Relaxed crystal structures

Pr2Mn3Cu9Sb7 (P-6), relaxed in r2SCAN:
{"group": "P-6", "cell": {"a": 10.418, "c": 4.25}, "sites": [["Pr", "1a", 0, 0, 0], ["Pr", "1d", "1/3", "2/3", 0.5], ["Mn", "3j", 0.4422, 0.2221, 0], ["Cu", "3j", 0.0779, 0.6757, 0], ["Cu", "3k", 0.0039, 0.2634, 0.5], ["Cu", "3k", 0.5099, 0.47, 0.5], ["Sb", "1f", "2/3", "1/3", 0.5], ["Sb", "3j", 0.0831, 0.4309, 0], ["Sb", "3k", 0.2441, 0.2325, 0.5]]}

Gd2Mn3Cu9P7 (P-6), relaxed in r2SCAN:
{"group": "P-6", "cell": {"a": 9.539, "c": 3.792}, "sites": [["Gd", "1a", 0, 0, 0], ["Gd", "1d", "1/3", "2/3", 0.5], ["Mn", "3j", 0.4466, 0.206, 0], ["Cu", "3j", 0.0948, 0.7203, 0], ["Cu", "3k", 0.0435, 0.2854, 0.5], ["Cu", "3k", 0.5015, 0.4497, 0.5], ["P", "1f", "2/3", "1/3", 0.5], ["P", "3j", 0.082, 0.4582, 0], ["P", "3k", 0.2473, 0.2078, 0.5]]}
